Relaxed structures: TiV2Mo

Superlattices of TiV2Mo and MnV2Mo were built with (001) interfaces. Each has n planes of Ti and then n of Mn, and n was varied. Indices refer to the conventional cell of the ordered crystal (Immm). Each stands free: its atoms and lattice relaxed, so the two kinds of layer share one in-plane lattice. The two pure crystals are given unstrained, in the same structure.

TiMnV4Mo2 (Pmmm), 1 + 1 superlattice, relaxed in PBEsol (VASP):
{"group": "Pmmm", "cell": {"a": 2.987, "b": 4.322, "c": 8.363}, "sites": [["Mn", "1a", 0, 0, 0], ["Mo", "1c", 0, 0, 0.5], ["Mo", "1f", 0.5, 0.5, 0], ["Ti", "1h", 0.5, 0.5, 0.5], ["V", "2r", 0, 0.5, 0.2366], ["V", "2s", 0.5, 0, 0.2396]]}

TiMnV4Mo2 (Pmmn), 2 + 2 superlattice, relaxed in PBEsol (VASP):
{"group": "Pmmn", "origin": 2, "cell": {"a": 2.991, "b": 4.327, "c": 16.702}, "sites": [["Mn", "2a", 0.25, 0.25, 0.3794], ["Mo", "2a", 0.25, 0.25, 0.1306], ["Mo", "2a", 0.25, 0.25, 0.6206], ["Ti", "2a", 0.25, 0.25, 0.8706], ["V", "2b", 0.25, 0.75, 0.2616], ["V", "2b", 0.25, 0.75, 0.5033], ["V", "2b", 0.25, 0.75, 0.7409], ["V", "2b", 0.25, 0.75, 0.9935]]}

MnV2Mo (Immm), relaxed in PBEsol (VASP):
{"group": "Immm", "cell": {"a": 2.947, "b": 4.218, "c": 8.241}, "sites": [["Mn", "2a", 0, 0, 0], ["Mo", "2c", 0, 0, 0.5], ["V", "4j", 0, 0.5, 0.2545]]}
